Relaxed structures: Fm-3m LiF(100) on Pnma SrHfO3(001)

6 cells of LiF(100) on 1 of SrHfO3(001), with [011] along [100]; the film is strained by +3.0% and −3.2% in the plane and +0.2% along its normal. The learned potential PET-MAD placed the film on the substrate, for up to three pairs of terminations. DFT then relaxed up to 6 Å on each side of the interface, with the rest of the substrate held and the rest of the film rigid, and the same atoms of each slab alone.

The interface (54 F, 14 Hf, 54 Li, 42 O and 14 Sr atoms), relaxed in r2SCAN+rVV10:
178
Lattice="5.779 0 0 0 8.1463 0 0 0 50.4" pbc="T T F"
O 1.903 0.051 6.549
O 1.902 4.026 6.55
O 5.577 6.112 7.08
Sr 3.018 6.114 7.255
Sr 3.037 2.041 7.411
O 5.605 2.039 7.499
Hf 0.235 4.12 7.511
Hf 0.235 8.103 7.51
O 4.115 4.258 8.666
O 4.116 7.964 8.667
O 1.126 4.311 9.238
O 1.126 7.907 9.237
O 2.74 2.038 9.94
Hf 2.921 0.008 10.312
Hf 2.921 4.067 10.312
Sr 0.147 2.038 10.371
Sr 5.608 6.111 10.358
O 2.985 6.111 10.701
O 4.516 0.291 11.601
O 4.516 3.782 11.601
O 1.627 0.291 11.965
O 1.627 3.782 11.965
O 0.079 6.11 12.83
Hf 0 0 13.223
Sr 3.031 2.037 13.193
Hf 0 4.073 13.223
Sr 2.748 6.11 13.253
O 5.7 2.037 13.616
O 4.152 4.364 14.482
O 4.152 7.855 14.482
O 1.263 4.364 14.845
O 1.263 7.855 14.845
O 2.81 2.037 15.711
Hf 2.889 0 16.104
Sr 0.141 2.037 16.134
Hf 2.889 4.073 16.104
Sr 5.638 6.11 16.074
O 2.969 6.11 16.496
O 4.516 0.291 17.362
O 4.516 3.782 17.362
O 1.627 0.291 17.726
O 1.627 3.782 17.726
O 0.079 6.11 18.592
Hf 0 0 18.985
Sr 3.031 2.037 18.955
Hf 0 4.073 18.985
Sr 2.748 6.11 19.014
O 5.7 2.037 19.377
O 4.152 4.364 20.243
O 4.152 7.855 20.243
O 1.268 4.372 20.614
O 1.278 7.843 20.598
O 2.748 2.041 21.538
Sr 0.162 2.041 21.867
Hf 2.877 4.095 21.882
Sr 5.642 6.124 21.854
Hf 2.89 8.135 21.869
O 3.064 6.11 22.259
O 4.616 0.306 23.001
O 4.554 3.718 23.082
O 1.678 0.114 23.528
O 1.663 3.968 23.556
O 5.742 6.088 24.391
Hf 5.637 0.016 24.715
Sr 2.834 2.026 24.693
Hf 5.634 4.043 24.73
Sr 2.683 6.169 24.752
O 0.285 2.032 25.041
O 3.942 0.004 25.681
O 3.987 4.101 25.875
F 0.94 7.496 26.513
F 0.815 4.519 26.701
Li 4.072 2.89 27.44
Li 4.08 5.282 27.359
Li 3.892 0.225 27.474
F 2.659 1.645 27.691
Li 1.176 0.566 27.797
Li 1.381 3.056 27.816
F 5.59 1.834 27.943
Li 1.666 5.668 27.866
F 3.121 6.761 27.911
F 2.87 4.195 28.21
F 1.311 0.2 29.744
Li 5.605 1.619 29.84
F 1.251 5.669 29.792
Li 2.884 6.977 29.798
F 4.237 0.213 29.87
Li 2.799 1.607 29.861
F 1.302 2.95 29.953
Li 2.853 4.261 29.998
F 4.325 5.629 30.019
Li 5.651 7.015 30.043
F 4.245 2.929 30.063
Li 5.652 4.268 30.117
Li 1.347 0.225 31.913
Li 4.217 0.227 31.911
F 2.77 1.556 31.925
F 5.681 1.551 31.941
Li 1.335 2.907 31.936
Li 1.354 5.656 31.949
F 2.775 7.005 31.894
F 5.694 7.016 31.943
Li 4.228 2.903 31.961
F 2.77 4.301 31.954
F 5.697 4.296 31.993
Li 4.223 5.652 31.955
F 1.34 0.212 33.935
F 4.23 0.212 33.935
Li 2.785 1.57 33.935
Li 5.674 1.57 33.935
F 1.34 2.928 33.935
F 4.23 2.928 33.935
Li 2.785 4.285 33.935
Li 5.674 4.285 33.935
F 1.34 5.643 33.935
F 4.23 5.643 33.935
Li 2.785 7.001 33.935
Li 5.674 7.001 33.935
Li 1.34 0.212 35.922
Li 4.23 0.212 35.922
F 2.785 1.57 35.922
F 5.674 1.57 35.922
Li 1.34 2.928 35.922
Li 4.23 2.928 35.922
F 2.785 4.285 35.922
F 5.674 4.285 35.922
Li 1.34 5.643 35.922
Li 4.23 5.643 35.922
F 2.785 7.001 35.922
F 5.674 7.001 35.922
F 1.34 0.212 37.908
F 4.23 0.212 37.908
Li 2.785 1.57 37.908
Li 5.674 1.57 37.908
F 1.34 2.928 37.908
F 4.23 2.928 37.908
Li 2.785 4.285 37.908
Li 5.674 4.285 37.908
F 1.34 5.643 37.908
F 4.23 5.643 37.908
Li 2.785 7.001 37.908
Li 5.674 7.001 37.908
Li 1.34 0.212 39.895
Li 4.23 0.212 39.895
F 2.785 1.57 39.895
F 5.674 1.57 39.895
Li 1.34 2.928 39.895
Li 4.23 2.928 39.895
F 2.785 4.285 39.895
F 5.674 4.285 39.895
Li 1.34 5.643 39.895
Li 4.23 5.643 39.895
F 2.785 7.001 39.895
F 5.674 7.001 39.895
F 1.342 0.212 41.883
F 4.232 0.212 41.883
Li 2.789 1.572 41.892
Li 5.678 1.572 41.892
F 1.342 2.927 41.883
F 4.232 2.927 41.883
Li 2.789 4.287 41.892
Li 5.678 4.287 41.892
F 1.342 5.643 41.883
F 4.232 5.643 41.883
Li 2.789 7.003 41.892
Li 5.678 7.003 41.892
Li 1.341 0.209 43.826
Li 4.231 0.209 43.826
Li 1.341 2.925 43.826
Li 4.231 2.925 43.826
Li 1.341 5.64 43.826
Li 4.231 5.64 43.826
F 2.789 1.57 43.908
F 5.679 1.57 43.908
F 2.789 4.286 43.908
F 5.679 4.286 43.908
F 2.789 7.001 43.908
F 5.679 7.001 43.908

The strained slab of Fm-3m LiF(100) alone (54 F and 54 Li atoms), relaxed in r2SCAN+rVV10:
108
Lattice="5.779 0 0 0 8.1463 0 0 0 30.24" pbc="T T F"
F 2.777 1.555 7.148
F 5.667 1.556 7.148
F 2.776 4.271 7.148
F 5.666 4.271 7.147
F 2.777 6.986 7.148
F 5.666 6.987 7.148
Li 1.331 0.196 7.207
Li 4.221 0.197 7.209
Li 1.33 2.913 7.206
Li 4.221 2.912 7.207
Li 1.33 5.627 7.208
Li 4.22 5.628 7.207
Li 2.774 1.556 9.144
Li 5.664 1.556 9.147
Li 2.775 4.272 9.147
Li 5.664 4.272 9.148
Li 2.775 6.987 9.147
Li 5.665 6.987 9.148
F 1.332 0.198 9.159
F 4.221 0.199 9.159
F 1.332 2.914 9.159
F 4.221 2.914 9.159
F 1.332 5.629 9.159
F 4.221 5.629 9.159
Li 1.33 0.2 11.145
Li 4.218 0.2 11.145
F 2.776 1.557 11.146
F 5.665 1.557 11.145
Li 1.329 2.914 11.146
Li 4.218 2.914 11.145
F 2.776 4.272 11.146
F 5.665 4.272 11.145
Li 1.329 5.63 11.146
Li 4.219 5.63 11.146
F 2.776 6.988 11.145
F 5.665 6.987 11.145
F 1.33 0.2 13.135
F 4.219 0.2 13.135
Li 2.775 1.558 13.135
Li 5.664 1.558 13.135
F 1.33 2.916 13.135
F 4.219 2.916 13.135
Li 2.775 4.273 13.135
Li 5.664 4.273 13.135
F 1.33 5.631 13.135
F 4.219 5.631 13.135
Li 2.775 6.989 13.135
Li 5.664 6.989 13.135
Li 1.33 0.2 15.121
Li 4.219 0.2 15.121
F 2.775 1.558 15.121
F 5.664 1.558 15.121
Li 1.33 2.916 15.121
Li 4.219 2.916 15.121
F 2.775 4.273 15.121
F 5.664 4.273 15.121
Li 1.33 5.631 15.121
Li 4.219 5.631 15.121
F 2.775 6.989 15.121
F 5.664 6.989 15.121
F 1.33 0.2 17.108
F 4.219 0.2 17.108
Li 2.775 1.558 17.108
Li 5.664 1.558 17.108
F 1.33 2.916 17.108
F 4.219 2.916 17.108
Li 2.775 4.273 17.108
Li 5.664 4.273 17.108
F 1.33 5.631 17.108
F 4.219 5.631 17.108
Li 2.775 6.989 17.108
Li 5.664 6.989 17.108
Li 1.33 0.2 19.094
Li 4.219 0.2 19.094
F 2.775 1.558 19.094
F 5.664 1.558 19.094
Li 1.33 2.916 19.094
Li 4.219 2.916 19.094
F 2.775 4.273 19.094
F 5.664 4.273 19.094
Li 1.33 5.631 19.094
Li 4.219 5.631 19.094
F 2.775 6.989 19.094
F 5.664 6.989 19.094
F 1.332 0.2 21.083
F 4.221 0.2 21.083
Li 2.779 1.559 21.091
Li 5.668 1.559 21.091
F 1.332 2.915 21.083
F 4.221 2.915 21.083
Li 2.779 4.275 21.091
Li 5.668 4.275 21.091
F 1.332 5.63 21.083
F 4.221 5.63 21.083
Li 2.779 6.99 21.091
Li 5.668 6.99 21.091
Li 1.331 0.197 23.025
Li 4.22 0.197 23.025
Li 1.331 2.913 23.025
Li 4.22 2.913 23.025
Li 1.331 5.628 23.025
Li 4.22 5.628 23.025
F 2.779 1.558 23.107
F 5.668 1.558 23.107
F 2.779 4.273 23.107
F 5.668 4.273 23.107
F 2.779 6.989 23.107
F 5.668 6.989 23.107

The interface (54 F, 14 Hf, 54 Li, 42 O and 14 Sr atoms), relaxed in r2SCAN+rVV10:
178
Lattice="5.779 0 0 0 8.1463 0 0 0 51.2" pbc="T T F"
O 3.834 0.053 6.854
O 1.865 3.99 6.966
O 0.08 6.12 7.553
Sr 2.809 6.144 7.782
Sr 2.91 2.06 7.883
Hf 5.471 8.093 7.887
O 5.69 2.034 8.046
Hf 0.217 4.112 7.969
O 4.085 4.314 9.072
O 1.469 7.964 9.275
O 4.405 7.778 9.469
O 1.128 4.251 9.695
O 2.846 2.035 10.416
Hf 2.866 0.001 10.788
Sr 0.105 2.029 10.783
Hf 2.93 4.072 10.776
Sr 5.72 6.144 10.798
O 2.874 6.103 11.179
O 4.516 0.291 12.057
O 4.516 3.782 12.057
O 1.627 0.291 12.421
O 1.627 3.782 12.421
O 0.079 6.11 13.287
Sr 3.031 2.037 13.65
Hf 0 0 13.679
Hf 0 4.073 13.679
Sr 2.748 6.11 13.709
O 5.7 2.037 14.072
O 4.152 4.364 14.938
O 4.152 7.855 14.938
O 1.263 4.364 15.302
O 1.263 7.855 15.302
O 2.81 2.037 16.167
Sr 5.638 6.11 16.53
Hf 2.889 0 16.56
Sr 0.141 2.037 16.59
Hf 2.889 4.073 16.56
O 2.969 6.11 16.953
O 4.516 0.291 17.819
O 4.516 3.782 17.819
O 1.627 0.291 18.182
O 1.627 3.782 18.182
O 0.079 6.11 19.048
Hf 0 0 19.441
Sr 3.031 2.037 19.411
Hf 0 4.073 19.441
Sr 2.748 6.11 19.471
O 5.7 2.037 19.834
O 4.152 4.364 20.699
O 4.152 7.855 20.699
O 1.302 7.813 20.993
O 1.266 4.376 21.082
O 2.768 2.033 21.969
Sr 0.095 1.904 22.324
Hf 2.868 4.079 22.323
Sr 5.674 6.124 22.309
Hf 2.879 8.126 22.335
O 3.068 6.107 22.702
O 4.678 3.773 23.361
O 1.342 0.126 23.674
O 4.237 0.307 23.872
O 1.78 3.989 24.09
O 5.684 6.088 24.931
Hf 5.613 4.018 25.033
Sr 2.902 6.106 25.23
Hf 0.117 0.002 25.266
Sr 2.842 1.97 25.337
O 0.256 2.066 25.414
O 4 4.054 26.135
O 1.628 7.912 26.485
F 4.527 0.002 26.907
Li 4.149 4.104 27.999
Li 1.511 6.875 28.101
Li 1.444 1.349 28.242
F 2.706 2.696 28.244
F 2.752 5.5 28.272
F 5.715 5.584 28.316
Li 4.115 1.419 28.415
F 5.683 2.601 28.4
Li 4.116 6.825 28.36
Li 1.284 4.107 28.466
F 2.785 0.071 28.721
Li 5.642 2.757 30.345
F 4.199 4.121 30.348
Li 2.777 5.491 30.344
Li 5.654 5.493 30.3
F 1.285 1.396 30.448
F 4.26 1.397 30.423
Li 2.776 2.761 30.379
F 1.333 4.121 30.358
F 1.287 6.846 30.437
F 4.275 6.85 30.385
Li 2.743 0.042 30.503
Li 5.682 0.043 30.627
F 2.778 0.051 32.428
Li 1.325 1.439 32.428
Li 4.213 1.435 32.428
F 2.772 2.774 32.396
F 5.657 2.78 32.41
Li 1.315 4.131 32.383
Li 4.22 4.133 32.373
F 2.774 5.485 32.387
F 5.658 5.479 32.405
Li 1.326 6.812 32.42
Li 4.217 6.816 32.424
F 5.656 0.052 32.468
Li 2.771 0.059 34.407
Li 5.66 0.059 34.407
F 1.326 1.416 34.407
F 4.215 1.416 34.407
Li 2.771 2.774 34.407
Li 5.66 2.774 34.407
F 1.326 4.132 34.407
F 4.215 4.132 34.407
Li 2.771 5.489 34.407
Li 5.66 5.489 34.407
F 1.326 6.847 34.407
F 4.215 6.847 34.407
F 2.771 0.059 36.394
F 5.66 0.059 36.394
Li 1.326 1.416 36.394
Li 4.215 1.416 36.394
F 2.771 2.774 36.394
F 5.66 2.774 36.394
Li 1.326 4.132 36.394
Li 4.215 4.132 36.394
F 2.771 5.489 36.394
F 5.66 5.489 36.394
Li 1.326 6.847 36.394
Li 4.215 6.847 36.394
Li 2.771 0.059 38.38
Li 5.66 0.059 38.38
F 1.326 1.416 38.38
F 4.215 1.416 38.38
Li 2.771 2.774 38.38
Li 5.66 2.774 38.38
F 1.326 4.132 38.38
F 4.215 4.132 38.38
Li 2.771 5.489 38.38
Li 5.66 5.489 38.38
F 1.326 6.847 38.38
F 4.215 6.847 38.38
F 2.771 0.059 40.367
F 5.66 0.059 40.367
Li 1.326 1.416 40.367
Li 4.215 1.416 40.367
F 2.771 2.774 40.367
F 5.66 2.774 40.367
Li 1.326 4.132 40.367
Li 4.215 4.132 40.367
F 2.771 5.489 40.367
F 5.66 5.489 40.367
Li 1.326 6.847 40.367
Li 4.215 6.847 40.367
Li 2.774 0.06 42.364
Li 5.664 0.06 42.364
F 1.328 1.416 42.355
F 4.217 1.416 42.355
Li 2.774 2.776 42.364
Li 5.664 2.776 42.364
F 1.328 4.131 42.355
F 4.217 4.131 42.355
Li 2.774 5.491 42.364
Li 5.664 5.491 42.364
F 1.328 6.847 42.355
F 4.217 6.847 42.355
Li 1.327 1.413 44.298
Li 4.216 1.413 44.298
Li 1.327 4.129 44.298
Li 4.216 4.129 44.298
Li 1.327 6.844 44.298
Li 4.216 6.844 44.298
F 2.775 0.059 44.38
F 5.664 0.059 44.38
F 2.775 2.774 44.38
F 5.664 2.774 44.38
F 2.775 5.49 44.38
F 5.664 5.49 44.38
